Relaxed structures from a DFT study of Ir(hfac)(CO) adsorbed on Ir(111)

They can include metastable forms and reference structures, such as a clean host or a free molecule. Learned potentials proposed many of the starting structures, and made any amorphous part.

A slab (C6F6HIr151O3), relaxed in rev-vdW-DF2 with the first 100 atoms held:
167
Lattice="13.643 0 0 -6.8215 11.8152 0 0 0 30" pbc="T T F"
Ir 1.364 0.788 6
Ir 4.093 0.788 6
Ir 6.821 0.788 6
Ir 9.55 0.788 6
Ir 12.279 0.788 6
Ir 0 3.151 6
Ir 2.729 3.151 6
Ir 5.457 3.151 6
Ir 8.186 3.151 6
Ir 10.914 3.151 6
Ir -1.364 5.514 6
Ir 1.364 5.514 6
Ir 4.093 5.514 6
Ir 6.822 5.514 6
Ir 9.55 5.514 6
Ir -2.729 7.877 6
Ir 0 7.877 6
Ir 2.729 7.877 6
Ir 5.457 7.877 6
Ir 8.186 7.877 6
Ir -4.093 10.24 6
Ir -1.364 10.24 6
Ir 1.364 10.24 6
Ir 4.093 10.24 6
Ir 6.822 10.24 6
Ir 0 0 8.228
Ir 2.729 0 8.228
Ir 5.457 0 8.228
Ir 8.186 0 8.228
Ir 10.914 0 8.228
Ir -1.364 2.363 8.228
Ir 1.364 2.363 8.228
Ir 4.093 2.363 8.228
Ir 6.822 2.363 8.228
Ir 9.55 2.363 8.228
Ir -2.729 4.726 8.228
Ir 0 4.726 8.228
Ir 2.729 4.726 8.228
Ir 5.457 4.726 8.228
Ir 8.186 4.726 8.228
Ir -4.093 7.089 8.228
Ir -1.364 7.089 8.228
Ir 1.364 7.089 8.228
Ir 4.093 7.089 8.228
Ir 6.821 7.089 8.228
Ir -5.457 9.452 8.228
Ir -2.729 9.452 8.228
Ir 0 9.452 8.228
Ir 2.729 9.452 8.228
Ir 5.457 9.452 8.228
Ir 0 1.575 10.456
Ir 2.729 1.575 10.456
Ir 5.457 1.575 10.456
Ir 8.186 1.575 10.456
Ir 10.914 1.575 10.456
Ir -1.364 3.938 10.456
Ir 1.364 3.938 10.456
Ir 4.093 3.938 10.456
Ir 6.822 3.938 10.456
Ir 9.55 3.938 10.456
Ir -2.729 6.301 10.456
Ir 0 6.301 10.456
Ir 2.729 6.301 10.456
Ir 5.457 6.301 10.456
Ir 8.186 6.301 10.456
Ir -4.093 8.665 10.456
Ir -1.364 8.665 10.456
Ir 1.364 8.665 10.456
Ir 4.093 8.665 10.456
Ir 6.821 8.665 10.456
Ir -5.457 11.027 10.456
Ir -2.729 11.027 10.456
Ir 0 11.027 10.456
Ir 2.729 11.027 10.456
Ir 5.457 11.027 10.456
Ir 1.364 0.788 12.684
Ir 4.093 0.788 12.684
Ir 6.821 0.788 12.684
Ir 9.55 0.788 12.684
Ir 12.279 0.788 12.684
Ir 0 3.151 12.684
Ir 2.729 3.151 12.684
Ir 5.457 3.151 12.684
Ir 8.186 3.151 12.684
Ir 10.914 3.151 12.684
Ir -1.364 5.514 12.684
Ir 1.364 5.514 12.684
Ir 4.093 5.514 12.684
Ir 6.822 5.514 12.684
Ir 9.55 5.514 12.684
Ir -2.729 7.877 12.684
Ir 0 7.877 12.684
Ir 2.729 7.877 12.684
Ir 5.457 7.877 12.684
Ir 8.186 7.877 12.684
Ir -4.093 10.24 12.684
Ir -1.364 10.24 12.684
Ir 1.364 10.24 12.684
Ir 4.093 10.24 12.684
Ir 6.822 10.24 12.684
Ir -1.366 2.365 14.896
Ir 1.366 2.363 14.896
Ir 4.096 2.362 14.899
Ir 6.822 2.367 14.901
Ir 9.546 2.365 14.896
Ir -2.731 4.729 14.902
Ir 0 4.728 14.896
Ir 2.733 4.729 14.898
Ir 5.458 4.735 14.912
Ir 8.182 4.742 14.918
Ir -1.366 7.092 14.898
Ir 1.369 7.093 14.899
Ir 4.1 7.097 14.927
Ir 6.813 7.088 14.941
Ir 9.544 7.097 14.916
Ir -5.449 9.443 14.932
Ir -2.732 9.448 14.899
Ir 2.745 9.443 14.918
Ir 0.003 9.452 14.906
Ir 5.454 9.451 14.896
Ir -6.819 11.813 14.907
Ir -4.09 11.812 14.892
Ir -1.364 11.811 14.903
Ir 1.365 11.809 14.9
Ir 4.089 11.812 14.893
Ir -0.001 1.588 17.085
Ir 2.727 1.578 17.083
Ir 5.453 1.566 17.085
Ir 8.187 1.565 17.087
Ir 10.905 1.587 17.083
Ir -1.363 3.937 17.082
Ir 1.357 3.935 17.083
Ir 4.083 3.916 17.076
Ir 6.826 3.914 17.081
Ir 9.547 3.932 17.08
Ir -2.707 6.294 17.077
Ir -0.007 6.302 17.085
Ir 2.68 6.289 17.072
Ir 8.206 6.269 17.126
Ir -1.366 8.665 17.084
Ir 1.36 8.663 17.087
Ir 6.801 8.734 17.061
Ir -2.735 11.024 17.085
Ir 0.001 11.03 17.084
Ir 2.722 11.031 17.083
Ir -5.445 11.065 17.083
Ir 5.439 11.079 17.067
Ir 5.411 6.244 17.191
Ir -4.093 8.68 17.191
Ir 4.118 8.668 17.231
O 6.398 8.732 19.088
C 5.047 8.268 19.151
C 4.976 6.765 19.276
Ir 8.236 7.657 19.328
H 3.946 6.432 19.461
C -3.812 7.005 19.901
C 5.896 6.057 20.143
F 4.458 10.341 20.22
F 4.234 4.313 20.336
C 4.386 9 20.331
O -2.828 6.612 20.375
O 7.06 6.382 20.495
F 3.086 8.651 20.457
F 6.332 3.756 20.602
C 5.43 4.736 20.805
F 5.008 8.66 21.497
F 5.306 4.93 22.135

A slab (C6F6HIr151O3), relaxed in rev-vdW-DF2 with the first 100 atoms held:
167
Lattice="13.643 0 0 -6.8215 11.8152 0 0 0 30" pbc="T T F"
Ir 1.364 0.788 6
Ir 4.093 0.788 6
Ir 6.821 0.788 6
Ir 9.55 0.788 6
Ir 12.279 0.788 6
Ir 0 3.151 6
Ir 2.729 3.151 6
Ir 5.457 3.151 6
Ir 8.186 3.151 6
Ir 10.914 3.151 6
Ir -1.364 5.514 6
Ir 1.364 5.514 6
Ir 4.093 5.514 6
Ir 6.822 5.514 6
Ir 9.55 5.514 6
Ir -2.729 7.877 6
Ir 0 7.877 6
Ir 2.729 7.877 6
Ir 5.457 7.877 6
Ir 8.186 7.877 6
Ir -4.093 10.24 6
Ir -1.364 10.24 6
Ir 1.364 10.24 6
Ir 4.093 10.24 6
Ir 6.822 10.24 6
Ir 0 0 8.228
Ir 2.729 0 8.228
Ir 5.457 0 8.228
Ir 8.186 0 8.228
Ir 10.914 0 8.228
Ir -1.364 2.363 8.228
Ir 1.364 2.363 8.228
Ir 4.093 2.363 8.228
Ir 6.822 2.363 8.228
Ir 9.55 2.363 8.228
Ir -2.729 4.726 8.228
Ir 0 4.726 8.228
Ir 2.729 4.726 8.228
Ir 5.457 4.726 8.228
Ir 8.186 4.726 8.228
Ir -4.093 7.089 8.228
Ir -1.364 7.089 8.228
Ir 1.364 7.089 8.228
Ir 4.093 7.089 8.228
Ir 6.821 7.089 8.228
Ir -5.457 9.452 8.228
Ir -2.729 9.452 8.228
Ir 0 9.452 8.228
Ir 2.729 9.452 8.228
Ir 5.457 9.452 8.228
Ir 0 1.575 10.456
Ir 2.729 1.575 10.456
Ir 5.457 1.575 10.456
Ir 8.186 1.575 10.456
Ir 10.914 1.575 10.456
Ir -1.364 3.938 10.456
Ir 1.364 3.938 10.456
Ir 4.093 3.938 10.456
Ir 6.822 3.938 10.456
Ir 9.55 3.938 10.456
Ir -2.729 6.301 10.456
Ir 0 6.301 10.456
Ir 2.729 6.301 10.456
Ir 5.457 6.301 10.456
Ir 8.186 6.301 10.456
Ir -4.093 8.665 10.456
Ir -1.364 8.665 10.456
Ir 1.364 8.665 10.456
Ir 4.093 8.665 10.456
Ir 6.821 8.665 10.456
Ir -5.457 11.027 10.456
Ir -2.729 11.027 10.456
Ir 0 11.027 10.456
Ir 2.729 11.027 10.456
Ir 5.457 11.027 10.456
Ir 1.364 0.788 12.684
Ir 4.093 0.788 12.684
Ir 6.821 0.788 12.684
Ir 9.55 0.788 12.684
Ir 12.279 0.788 12.684
Ir 0 3.151 12.684
Ir 2.729 3.151 12.684
Ir 5.457 3.151 12.684
Ir 8.186 3.151 12.684
Ir 10.914 3.151 12.684
Ir -1.364 5.514 12.684
Ir 1.364 5.514 12.684
Ir 4.093 5.514 12.684
Ir 6.822 5.514 12.684
Ir 9.55 5.514 12.684
Ir -2.729 7.877 12.684
Ir 0 7.877 12.684
Ir 2.729 7.877 12.684
Ir 5.457 7.877 12.684
Ir 8.186 7.877 12.684
Ir -4.093 10.24 12.684
Ir -1.364 10.24 12.684
Ir 1.364 10.24 12.684
Ir 4.093 10.24 12.684
Ir 6.822 10.24 12.684
Ir 2.716 0.006 14.933
Ir 5.453 0.001 14.899
Ir -1.355 2.364 14.897
Ir 1.377 2.358 14.877
Ir 4.084 2.371 14.902
Ir 6.823 2.359 14.898
Ir 9.552 2.357 14.895
Ir -2.723 4.723 14.89
Ir 0.02 4.72 14.919
Ir 2.71 4.713 14.935
Ir 5.451 4.723 14.899
Ir 8.186 4.723 14.887
Ir -4.092 7.092 14.9
Ir -1.362 7.085 14.903
Ir 1.369 7.084 14.9
Ir 4.095 7.09 14.906
Ir 6.82 7.093 14.9
Ir -5.462 9.47 14.911
Ir -2.732 9.459 14.896
Ir 0.003 9.451 14.896
Ir 2.736 9.453 14.898
Ir 5.464 9.475 14.928
Ir -6.816 11.811 14.93
Ir 1.369 11.814 14.902
Ir 4.107 11.808 14.919
Ir -0.038 1.596 17.034
Ir 2.814 1.563 17.146
Ir 5.46 1.577 17.076
Ir 8.188 1.577 17.083
Ir 10.903 1.59 17.067
Ir 6.83 3.938 17.082
Ir 9.542 3.942 17.079
Ir -1.401 3.959 17.069
Ir 4.126 3.954 17.084
Ir -2.735 6.3 17.083
Ir 0 6.321 17.081
Ir 2.733 6.325 17.092
Ir 5.46 6.293 17.086
Ir 8.19 6.286 17.075
Ir -4.072 8.649 17.074
Ir 6.812 8.62 17.067
Ir -1.36 8.663 17.082
Ir 1.363 8.674 17.085
Ir 4.082 8.661 17.089
Ir -2.717 11.018 17.08
Ir 0.008 11.025 17.085
Ir 2.715 11.023 17.082
Ir -5.459 10.95 17.243
Ir 5.465 11.052 17.244
Ir 1.355 3.959 17.303
Ir 1.281 1.949 19.126
C 1.29 3.939 19.332
C -5.993 10.966 19.355
C 6.123 11.129 19.357
H 5.603 10.235 19.725
F 7.313 8.614 19.846
O 1.57 0.168 19.901
C 12.435 0.506 20.025
F -4.307 9.409 20.118
O -0.632 1.601 20.217
O 1.319 4.681 20.248
C -5.612 9.723 20.2
F 3.509 11.156 20.328
F 10.31 1.523 20.464
C 11.043 0.423 20.712
F 7.745 9.957 21.502
F 11.239 0.333 22.047

A slab (C6F6HIr151O3), relaxed in rev-vdW-DF2 with the first 100 atoms held:
167
Lattice="13.643 0 0 -6.8215 11.8152 0 0 0 30" pbc="T T F"
Ir 1.364 0.788 6
Ir 4.093 0.788 6
Ir 6.821 0.788 6
Ir 9.55 0.788 6
Ir 12.279 0.788 6
Ir 0 3.151 6
Ir 2.729 3.151 6
Ir 5.457 3.151 6
Ir 8.186 3.151 6
Ir 10.914 3.151 6
Ir -1.364 5.514 6
Ir 1.364 5.514 6
Ir 4.093 5.514 6
Ir 6.822 5.514 6
Ir 9.55 5.514 6
Ir -2.729 7.877 6
Ir 0 7.877 6
Ir 2.729 7.877 6
Ir 5.457 7.877 6
Ir 8.186 7.877 6
Ir -4.093 10.24 6
Ir -1.364 10.24 6
Ir 1.364 10.24 6
Ir 4.093 10.24 6
Ir 6.822 10.24 6
Ir 0 0 8.228
Ir 2.729 0 8.228
Ir 5.457 0 8.228
Ir 8.186 0 8.228
Ir 10.914 0 8.228
Ir -1.364 2.363 8.228
Ir 1.364 2.363 8.228
Ir 4.093 2.363 8.228
Ir 6.822 2.363 8.228
Ir 9.55 2.363 8.228
Ir -2.729 4.726 8.228
Ir 0 4.726 8.228
Ir 2.729 4.726 8.228
Ir 5.457 4.726 8.228
Ir 8.186 4.726 8.228
Ir -4.093 7.089 8.228
Ir -1.364 7.089 8.228
Ir 1.364 7.089 8.228
Ir 4.093 7.089 8.228
Ir 6.821 7.089 8.228
Ir -5.457 9.452 8.228
Ir -2.729 9.452 8.228
Ir 0 9.452 8.228
Ir 2.729 9.452 8.228
Ir 5.457 9.452 8.228
Ir 0 1.575 10.456
Ir 2.729 1.575 10.456
Ir 5.457 1.575 10.456
Ir 8.186 1.575 10.456
Ir 10.914 1.575 10.456
Ir -1.364 3.938 10.456
Ir 1.364 3.938 10.456
Ir 4.093 3.938 10.456
Ir 6.822 3.938 10.456
Ir 9.55 3.938 10.456
Ir -2.729 6.301 10.456
Ir 0 6.301 10.456
Ir 2.729 6.301 10.456
Ir 5.457 6.301 10.456
Ir 8.186 6.301 10.456
Ir -4.093 8.665 10.456
Ir -1.364 8.665 10.456
Ir 1.364 8.665 10.456
Ir 4.093 8.665 10.456
Ir 6.821 8.665 10.456
Ir -5.457 11.027 10.456
Ir -2.729 11.027 10.456
Ir 0 11.027 10.456
Ir 2.729 11.027 10.456
Ir 5.457 11.027 10.456
Ir 1.364 0.788 12.684
Ir 4.093 0.788 12.684
Ir 6.821 0.788 12.684
Ir 9.55 0.788 12.684
Ir 12.279 0.788 12.684
Ir 0 3.151 12.684
Ir 2.729 3.151 12.684
Ir 5.457 3.151 12.684
Ir 8.186 3.151 12.684
Ir 10.914 3.151 12.684
Ir -1.364 5.514 12.684
Ir 1.364 5.514 12.684
Ir 4.093 5.514 12.684
Ir 6.822 5.514 12.684
Ir 9.55 5.514 12.684
Ir -2.729 7.877 12.684
Ir 0 7.877 12.684
Ir 2.729 7.877 12.684
Ir 5.457 7.877 12.684
Ir 8.186 7.877 12.684
Ir -4.093 10.24 12.684
Ir -1.364 10.24 12.684
Ir 1.364 10.24 12.684
Ir 4.093 10.24 12.684
Ir 6.822 10.24 12.684
Ir 0 0.012 14.914
Ir 2.729 0.001 14.898
Ir 5.458 0 14.902
Ir 8.188 0 14.898
Ir 10.918 0.009 14.918
Ir -1.356 2.36 14.89
Ir 1.358 2.371 14.902
Ir 4.093 2.362 14.903
Ir 6.823 2.362 14.899
Ir 9.563 2.366 14.912
Ir -2.709 4.719 14.927
Ir -0.013 4.714 14.931
Ir 2.727 4.725 14.902
Ir 5.459 4.725 14.897
Ir 8.193 4.723 14.9
Ir -4.089 7.085 14.905
Ir -1.361 7.083 14.901
Ir 1.365 7.085 14.904
Ir 4.095 7.09 14.899
Ir 6.825 7.089 14.899
Ir -5.458 9.455 14.902
Ir -2.728 9.451 14.9
Ir 0.002 9.451 14.9
Ir 2.732 9.453 14.9
Ir 5.459 9.459 14.903
Ir 2.725 1.575 17.082
Ir 5.459 1.575 17.087
Ir 8.177 1.576 17.081
Ir 10.865 1.56 17.096
Ir 4.102 3.941 17.086
Ir 6.815 3.941 17.086
Ir 1.404 3.953 17.082
Ir 9.515 3.954 17.08
Ir -2.732 6.324 17.085
Ir 0.01 6.331 17.086
Ir 2.736 6.305 17.088
Ir 5.459 6.3 17.083
Ir 8.179 6.306 17.086
Ir -4.092 8.667 17.086
Ir -1.365 8.673 17.086
Ir 1.367 8.671 17.087
Ir 4.09 8.658 17.088
Ir 6.824 8.658 17.087
Ir -5.451 11.023 17.086
Ir -2.721 11.027 17.084
Ir -0.004 11.028 17.086
Ir 2.721 11.016 17.088
Ir 5.462 10.998 17.082
Ir 0.064 1.546 17.166
Ir -1.362 3.96 17.279
Ir 12.2 2.058 19.195
C -1.168 4.049 19.256
O 12.385 0.197 19.989
O -0.962 4.786 20.156
F 4.218 9.196 20.555
O 10.742 2.454 20.651
F 6.345 9.668 20.741
C 4.79 11.479 20.866
F 8.002 2.516 21.211
C 5.121 10.002 21.169
C 10.166 1.574 21.361
C 10.525 0.229 21.518
C 8.935 2.126 22.107
H 3.132 11.426 22.206
F 5.048 9.758 22.497
F 8.374 1.202 22.917
F 9.273 3.192 22.856

A slab (C6F6HIr151O3), relaxed in rev-vdW-DF2 with the first 100 atoms held:
167
Lattice="13.643 0 0 -6.8215 11.8152 0 0 0 30" pbc="T T F"
Ir 1.364 0.788 6
Ir 4.093 0.788 6
Ir 6.821 0.788 6
Ir 9.55 0.788 6
Ir 12.279 0.788 6
Ir 0 3.151 6
Ir 2.729 3.151 6
Ir 5.457 3.151 6
Ir 8.186 3.151 6
Ir 10.914 3.151 6
Ir -1.364 5.514 6
Ir 1.364 5.514 6
Ir 4.093 5.514 6
Ir 6.822 5.514 6
Ir 9.55 5.514 6
Ir -2.729 7.877 6
Ir 0 7.877 6
Ir 2.729 7.877 6
Ir 5.457 7.877 6
Ir 8.186 7.877 6
Ir -4.093 10.24 6
Ir -1.364 10.24 6
Ir 1.364 10.24 6
Ir 4.093 10.24 6
Ir 6.822 10.24 6
Ir 0 0 8.228
Ir 2.729 0 8.228
Ir 5.457 0 8.228
Ir 8.186 0 8.228
Ir 10.914 0 8.228
Ir -1.364 2.363 8.228
Ir 1.364 2.363 8.228
Ir 4.093 2.363 8.228
Ir 6.822 2.363 8.228
Ir 9.55 2.363 8.228
Ir -2.729 4.726 8.228
Ir 0 4.726 8.228
Ir 2.729 4.726 8.228
Ir 5.457 4.726 8.228
Ir 8.186 4.726 8.228
Ir -4.093 7.089 8.228
Ir -1.364 7.089 8.228
Ir 1.364 7.089 8.228
Ir 4.093 7.089 8.228
Ir 6.821 7.089 8.228
Ir -5.457 9.452 8.228
Ir -2.729 9.452 8.228
Ir 0 9.452 8.228
Ir 2.729 9.452 8.228
Ir 5.457 9.452 8.228
Ir 0 1.575 10.456
Ir 2.729 1.575 10.456
Ir 5.457 1.575 10.456
Ir 8.186 1.575 10.456
Ir 10.914 1.575 10.456
Ir -1.364 3.938 10.456
Ir 1.364 3.938 10.456
Ir 4.093 3.938 10.456
Ir 6.822 3.938 10.456
Ir 9.55 3.938 10.456
Ir -2.729 6.301 10.456
Ir 0 6.301 10.456
Ir 2.729 6.301 10.456
Ir 5.457 6.301 10.456
Ir 8.186 6.301 10.456
Ir -4.093 8.665 10.456
Ir -1.364 8.665 10.456
Ir 1.364 8.665 10.456
Ir 4.093 8.665 10.456
Ir 6.821 8.665 10.456
Ir -5.457 11.027 10.456
Ir -2.729 11.027 10.456
Ir 0 11.027 10.456
Ir 2.729 11.027 10.456
Ir 5.457 11.027 10.456
Ir 1.364 0.788 12.684
Ir 4.093 0.788 12.684
Ir 6.821 0.788 12.684
Ir 9.55 0.788 12.684
Ir 12.279 0.788 12.684
Ir 0 3.151 12.684
Ir 2.729 3.151 12.684
Ir 5.457 3.151 12.684
Ir 8.186 3.151 12.684
Ir 10.914 3.151 12.684
Ir -1.364 5.514 12.684
Ir 1.364 5.514 12.684
Ir 4.093 5.514 12.684
Ir 6.822 5.514 12.684
Ir 9.55 5.514 12.684
Ir -2.729 7.877 12.684
Ir 0 7.877 12.684
Ir 2.729 7.877 12.684
Ir 5.457 7.877 12.684
Ir 8.186 7.877 12.684
Ir -4.093 10.24 12.684
Ir -1.364 10.24 12.684
Ir 1.364 10.24 12.684
Ir 4.093 10.24 12.684
Ir 6.822 10.24 12.684
Ir 8.188 0.001 14.899
Ir 10.918 -0.001 14.899
Ir -1.365 2.366 14.902
Ir 1.365 2.361 14.9
Ir 4.095 2.362 14.9
Ir 6.825 2.364 14.9
Ir 9.552 2.37 14.903
Ir -2.728 4.738 14.914
Ir 0 4.727 14.898
Ir 2.73 4.726 14.902
Ir 5.459 4.726 14.898
Ir 8.19 4.735 14.918
Ir -4.085 7.085 14.89
Ir -1.371 7.097 14.902
Ir 1.365 7.088 14.903
Ir 4.094 7.088 14.899
Ir 6.834 7.092 14.911
Ir -5.438 9.445 14.927
Ir -2.742 9.44 14.931
Ir 5.464 9.449 14.9
Ir -0.002 9.451 14.902
Ir 2.731 9.451 14.897
Ir -6.818 11.811 14.905
Ir -4.09 11.809 14.901
Ir -1.363 11.812 14.904
Ir 0.001 1.578 17.086
Ir 2.728 1.584 17.086
Ir 5.46 1.581 17.087
Ir 8.183 1.569 17.087
Ir 10.917 1.569 17.087
Ir -1.358 3.933 17.086
Ir 1.371 3.938 17.084
Ir 4.089 3.939 17.086
Ir 6.813 3.927 17.088
Ir 9.554 3.908 17.082
Ir -0.004 6.3 17.082
Ir 2.73 6.301 17.087
Ir 5.448 6.302 17.081
Ir 8.137 6.287 17.096
Ir -1.324 8.679 17.082
Ir 1.373 8.667 17.086
Ir 4.087 8.668 17.086
Ir 6.786 8.68 17.08
Ir -5.461 11.05 17.085
Ir 0.007 11.031 17.088
Ir 2.73 11.027 17.083
Ir 5.45 11.032 17.086
Ir -2.718 11.057 17.086
Ir -2.665 6.272 17.166
Ir -4.09 8.686 17.279
Ir 9.47 6.785 19.196
C -3.893 8.776 19.255
O 9.65 4.924 19.991
O -3.683 9.512 20.154
F 8.3 2.116 20.547
O 8.02 7.189 20.656
F 10.427 2.58 20.755
C 8.876 4.395 20.87
C 9.2 2.917 21.172
F 5.277 7.25 21.236
C 7.444 6.314 21.372
C 7.796 4.967 21.527
C 6.222 6.875 22.126
H 7.225 4.353 22.219
F 9.114 2.668 22.498
F 6.567 7.952 22.855
F 5.674 5.962 22.957
